Relaxed point defects in SrTa2O6 (P-31m)

Each is one defect in a periodic cell, named by the atoms that it adds and removes. Nearby atoms may have rearranged, and its site needn't be the most stable one. Unless it was free, the lattice is the bulk crystal's, which may come from another functional.

One O vacancy (O47Sr8Ta16, charge +2), loosely relaxed in r2SCAN:
71
Lattice="0 0 -10.6118 -5.3144 -9.2048 0 -10.6288 0 0" pbc="T T T"
O -14.271 -6.478 -9.077
O -8.91 -6.325 -9.095
O -5.905 -4.661 -9.097
O -11.22 -4.539 -9.098
O -3.596 -2.874 -9.094
O -8.958 -2.72 -9.076
O -8.612 -9.202 -9.046
O -6.304 -7.525 -9.036
O -11.649 -7.368 -9.011
O -6.336 -1.832 -9.011
O -0.99 -1.677 -9.037
Ta -10.494 -6.058 -8.055
Ta -5.179 -3.141 -8.052
Ta -5.337 -6.183 -7.973
Ta -10.653 -3.017 -7.968
Ta -7.962 -7.695 -7.941
Ta -2.649 -1.504 -7.944
Ta -13.188 -7.387 -7.77
Ta -7.871 -1.814 -7.77
O -12.791 -9.203 -7.275
O -9.612 -7.415 -6.895
O -6.941 -6.361 -6.873
O -9.91 -4.558 -6.931
O -4.591 -4.642 -6.934
O -12.256 -2.835 -6.87
O -4.298 -1.782 -6.895
O -7.362 -9.202 -6.826
O -14.903 -7.436 -6.823
O -12.203 -6.187 -6.772
O -6.889 -3.016 -6.773
O -9.588 -1.763 -6.822
Sr -10.526 -9.2 -5.244
Sr -5.351 -9.202 -5.244
Sr -8.009 -4.704 -5.211
Sr -2.69 -4.498 -5.211
O -13.924 -9.202 -3.778
O -8.584 -9.202 -3.757
O -6.359 -7.42 -3.755
O -9.037 -6.409 -3.761
O -3.719 -2.795 -3.759
O -1.044 -1.781 -3.757
O -6.346 -1.721 -3.75
O -11.661 -7.479 -3.749
O -3.685 -6.343 -3.745
O -11.275 -4.615 -3.746
O -5.963 -4.584 -3.745
O -8.998 -2.856 -3.744
Ta -13.314 -7.676 -2.662
Ta -5.328 -6.121 -2.651
Ta -10.642 -3.078 -2.651
Ta -7.998 -1.522 -2.663
Ta -7.991 -7.658 -2.642
Ta -10.664 -6.149 -2.643
Ta -5.348 -3.05 -2.644
Ta -2.677 -1.54 -2.644
O -4.334 -7.455 -1.561
O -12.295 -6.38 -1.551
O -4.705 -4.588 -1.551
O -9.646 -1.744 -1.561
O -12.722 -9.201 -1.522
O -7.398 -9.201 -1.536
O -9.632 -7.441 -1.535
O -6.973 -6.358 -1.543
O -10.021 -4.61 -1.549
O -6.978 -2.816 -1.55
O -1.656 -2.834 -1.54
O -4.318 -1.755 -1.538
Sr -13.276 -4.636 -0.071
Sr -7.963 -4.559 -0.07
Sr -0.142 0.001 -0.127
Sr -10.632 -9.202 -0.033

One O vacancy (O47Sr8Ta16), loosely relaxed in r2SCAN:
71
Lattice="0 0 -10.6118 -5.3144 -9.2048 0 -10.6288 0 0" pbc="T T T"
Sr -10.691 -9.194 -10.592
Sr -13.294 -4.647 -10.606
Sr -7.99 -4.558 -10.608
O -8.637 -9.202 -9.069
O -6.348 -7.463 -9.107
O -11.669 -7.409 -9.061
O -14.328 -6.544 -9.133
O -8.991 -6.35 -9.069
O -11.267 -4.581 -9.061
O -5.961 -4.614 -9.062
O -3.675 -2.853 -9.07
O -9.009 -2.657 -9.132
O -6.347 -1.775 -9.058
O -1.03 -1.736 -9.107
Ta -7.977 -7.67 -7.984
Ta -5.31 -6.163 -8.023
Ta -10.632 -6.131 -7.95
Ta -10.62 -3.033 -8.012
Ta -2.665 -1.53 -7.996
Ta -13.279 -7.713 -7.897
Ta -5.318 -3.07 -7.946
Ta -7.961 -1.479 -7.907
O -7.338 -9.202 -6.893
O -14.937 -7.497 -6.884
O -9.591 -7.433 -6.861
O -6.927 -6.371 -6.894
O -9.938 -4.557 -6.926
O -4.614 -4.643 -6.935
O -12.24 -2.821 -6.892
O -4.276 -1.766 -6.864
O -9.611 -1.712 -6.876
O -12.639 -9.201 -6.751
O -12.192 -6.415 -6.784
O -6.881 -2.79 -6.791
Sr -10.592 -9.203 -5.301
Sr -7.965 -4.619 -5.314
Sr -2.645 -4.574 -5.314
Sr -0.033 -0.002 -5.311
O -13.942 -9.203 -3.754
O -3.671 -6.338 -3.756
O -11.261 -4.618 -3.755
O -5.946 -4.582 -3.755
O -8.988 -2.862 -3.753
O -8.586 -9.202 -3.735
O -11.64 -7.473 -3.741
O -6.333 -7.433 -3.75
O -8.985 -6.363 -3.746
O -3.671 -2.838 -3.742
O -1.022 -1.77 -3.75
O -6.328 -1.732 -3.741
Ta -13.3 -7.668 -2.67
Ta -10.633 -6.15 -2.65
Ta -5.32 -6.118 -2.658
Ta -10.637 -3.081 -2.655
Ta -7.986 -1.532 -2.668
Ta -7.966 -7.666 -2.635
Ta -5.319 -3.05 -2.646
Ta -2.655 -1.532 -2.632
O -4.314 -7.439 -1.566
O -12.282 -6.362 -1.561
O -6.965 -6.33 -1.554
O -10.006 -4.612 -1.552
O -4.688 -4.588 -1.552
O -6.97 -2.839 -1.558
O -9.631 -1.758 -1.565
O -12.698 -9.202 -1.548
O -7.304 -9.201 -1.548
O -9.617 -7.46 -1.55
O -12.281 -2.866 -1.55
O -4.308 -1.733 -1.55
Sr -15.918 -9.2 -0.011

One O vacancy (O47Sr8Ta16, charge -2), loosely relaxed in r2SCAN:
71
Lattice="0 0 -10.6118 -5.3144 -9.2048 0 -10.6288 0 0" pbc="T T T"
Sr -15.774 -9.188 -10.518
Sr -10.85 -9.197 -10.491
Sr -13.304 -4.724 -10.511
Sr -7.972 -4.484 -10.513
O -11.626 -7.284 -9.152
O -14.403 -6.652 -9.197
O -9.073 -2.587 -9.181
O -6.294 -1.912 -9.165
O -6.373 -7.533 -9.066
O -3.649 -2.901 -9.054
O -1.048 -1.651 -9.062
O -8.737 -9.199 -9.043
O -8.974 -6.294 -9.048
O -5.955 -4.684 -9.042
O -11.281 -4.513 -9.044
Ta -13.283 -7.831 -8.009
Ta -8.026 -7.656 -8.004
Ta -2.713 -1.55 -8.018
Ta -7.965 -1.361 -8.011
Ta -5.285 -6.232 -7.95
Ta -10.707 -6.084 -7.937
Ta -5.4 -3.102 -7.929
Ta -10.595 -2.963 -7.949
O -6.978 -0.007 -6.956
O -7.454 -9.199 -6.855
O -6.94 -6.399 -6.865
O -4.587 -4.688 -6.932
O -9.943 -4.507 -6.899
O -1.633 -2.791 -6.868
O -9.619 -1.692 -6.855
O -14.927 -7.491 -6.843
O -9.612 -7.362 -6.842
O -12.223 -6.356 -6.804
O -6.928 -2.879 -6.812
O -4.307 -1.825 -6.849
Sr -10.479 -9.191 -5.353
Sr -5.41 -9.202 -5.389
Sr -7.979 -4.637 -5.368
Sr -2.643 -4.574 -5.377
O -13.952 -9.202 -3.809
O -3.672 -6.32 -3.769
O -5.942 -4.573 -3.753
O -8.989 -2.88 -3.763
O -6.304 -1.714 -3.753
O -8.557 -9.203 -3.684
O -11.617 -7.485 -3.746
O -6.333 -7.432 -3.721
O -8.971 -6.379 -3.717
O -11.255 -4.627 -3.742
O -3.65 -2.827 -3.719
O -11.646 -1.769 -3.718
Ta -13.297 -7.668 -2.722
Ta -5.318 -6.111 -2.653
Ta -7.984 -1.533 -2.72
Ta -7.954 -7.668 -2.57
Ta -10.62 -6.156 -2.635
Ta -10.635 -3.086 -2.642
Ta -5.305 -3.04 -2.649
Ta -2.642 -1.532 -2.571
O -12.72 -9.202 -1.596
O -4.305 -7.44 -1.592
O -12.292 -6.367 -1.586
O -4.673 -4.578 -1.555
O -6.977 -2.834 -1.593
O -9.62 -1.753 -1.588
O -7.258 -9.202 -1.508
O -9.622 -7.477 -1.526
O -6.96 -6.301 -1.534
O -9.983 -4.62 -1.547
O -12.276 -2.897 -1.528
O -4.312 -1.72 -1.536

One O vacancy (O47Sr8Ta16, charge -1, atomic moments summing to 0.7 μB), relaxed in r2SCAN:
71
Lattice="0 0 -10.6118 -5.3144 -9.2048 0 -10.6288 0 0" pbc="T T T"
Sr -15.858 -9.201 -10.57
Sr -13.287 -4.685 -10.552
Sr -7.985 -4.521 -10.553
Sr -10.754 -9.193 -10.547
O -14.373 -6.61 -9.176
O -9.049 -2.606 -9.167
O -6.36 -7.507 -9.078
O -11.642 -7.334 -9.115
O -8.982 -6.325 -9.057
O -5.952 -4.66 -9.05
O -3.662 -2.882 -9.057
O -6.32 -1.854 -9.124
O -1.042 -1.695 -9.074
O -3.377 -0.001 -9.051
O -11.261 -4.54 -9.047
Ta -13.273 -7.772 -7.98
Ta -8.007 -7.664 -8
Ta -5.295 -6.208 -7.968
Ta -10.604 -2.991 -7.966
Ta -2.691 -1.542 -7.994
Ta -7.957 -1.418 -7.978
Ta -10.672 -6.101 -7.929
Ta -5.36 -3.094 -7.946
O -12.448 -9.202 -6.868
O -14.919 -7.481 -6.855
O -6.936 -6.393 -6.874
O -4.612 -4.67 -6.92
O -9.928 -4.528 -6.908
O -12.25 -2.81 -6.871
O -4.296 -1.803 -6.853
O -9.607 -1.707 -6.859
O -2.088 0 -6.869
O -9.606 -7.399 -6.849
O -12.212 -6.374 -6.801
O -6.907 -2.832 -6.817
Sr -10.533 -9.203 -5.326
Sr -5.378 -9.197 -5.348
Sr -7.953 -4.617 -5.343
Sr -2.653 -4.584 -5.343
O -3.667 -6.331 -3.755
O -8.983 -2.876 -3.753
O -8.628 -0.001 -3.777
O -8.563 -9.201 -3.712
O -11.626 -7.481 -3.743
O -6.327 -7.428 -3.732
O -8.973 -6.367 -3.732
O -11.26 -4.622 -3.747
O -5.935 -4.577 -3.749
O -3.656 -2.83 -3.728
O -11.641 -1.767 -3.731
O -6.313 -1.725 -3.744
Ta -13.294 -7.669 -2.691
Ta -7.98 -1.535 -2.691
Ta -7.958 -7.665 -2.602
Ta -10.623 -6.152 -2.648
Ta -5.316 -6.115 -2.645
Ta -10.631 -3.084 -2.647
Ta -5.306 -3.046 -2.64
Ta -2.644 -1.532 -2.602
O -4.307 -7.444 -1.574
O -12.281 -6.369 -1.57
O -6.967 -2.838 -1.57
O -9.622 -1.758 -1.573
O -7.392 0 -1.564
O -7.277 -9.199 -1.527
O -9.617 -7.471 -1.54
O -6.96 -6.313 -1.54
O -9.993 -4.618 -1.549
O -4.671 -4.582 -1.547
O -12.276 -2.879 -1.537
O -4.306 -1.72 -1.541

One O vacancy (O47Sr8Ta16, charge +1, atomic moments summing to 0.5 μB), loosely relaxed in r2SCAN:
71
Lattice="0 0 -10.6118 -5.3144 -9.2048 0 -10.6288 0 0" pbc="T T T"
O -6.326 -7.487 -9.071
O -14.282 -6.497 -9.073
O -8.95 -6.333 -9.084
O -11.23 -4.559 -9.097
O -5.922 -4.635 -9.093
O -3.634 -2.865 -9.082
O -8.965 -2.701 -9.072
O -1.01 -1.71 -9.074
O -8.623 -9.2 -9.049
O -11.642 -7.422 -9.022
O -6.323 -1.769 -9.022
Ta -7.964 -7.681 -7.957
Ta -5.313 -6.169 -8
Ta -10.56 -6.095 -8.026
Ta -5.247 -3.101 -8.019
Ta -10.623 -3.025 -7.998
Ta -2.649 -1.518 -7.964
Ta -13.225 -7.577 -7.803
Ta -7.908 -1.614 -7.807
O -12.647 -9.199 -6.864
O -7.353 -9.2 -6.853
O -14.929 -7.493 -6.855
O -9.6 -7.408 -6.877
O -6.927 -6.366 -6.881
O -9.946 -4.558 -6.922
O -4.62 -4.638 -6.928
O -12.24 -2.822 -6.879
O -4.284 -1.786 -6.878
O -9.608 -1.705 -6.854
O -12.226 -6.292 -6.816
O -6.909 -2.902 -6.817
Sr -10.549 -9.201 -5.272
Sr -7.988 -4.672 -5.267
Sr -2.665 -4.521 -5.268
Sr -0.047 0 -5.265
O -13.94 -9.201 -3.76
O -3.675 -6.337 -3.752
O -8.576 -9.202 -3.735
O -11.65 -7.474 -3.748
O -6.343 -7.422 -3.749
O -9.003 -6.386 -3.749
O -11.265 -4.62 -3.749
O -5.953 -4.577 -3.749
O -8.991 -2.861 -3.749
O -3.688 -2.814 -3.746
O -1.03 -1.78 -3.747
O -6.335 -1.726 -3.748
Ta -13.306 -7.67 -2.664
Ta -10.643 -6.153 -2.65
Ta -5.322 -6.113 -2.658
Ta -7.99 -1.527 -2.668
Ta -7.973 -7.662 -2.625
Ta -10.635 -3.084 -2.647
Ta -5.327 -3.045 -2.643
Ta -2.658 -1.536 -2.628
O -4.318 -7.436 -1.56
O -12.281 -6.375 -1.554
O -10.008 -4.617 -1.551
O -4.692 -4.582 -1.553
O -6.967 -2.821 -1.552
O -9.632 -1.759 -1.559
O -12.708 -9.201 -1.539
O -7.326 -9.201 -1.538
O -9.621 -7.455 -1.541
O -6.964 -6.337 -1.546
O -1.651 -2.858 -1.541
O -4.308 -1.739 -1.541
Sr -5.344 -9.199 -0.055
Sr -10.668 -9.199 -0.006
Sr -13.287 -4.65 -0.03
Sr -7.974 -4.548 -0.031
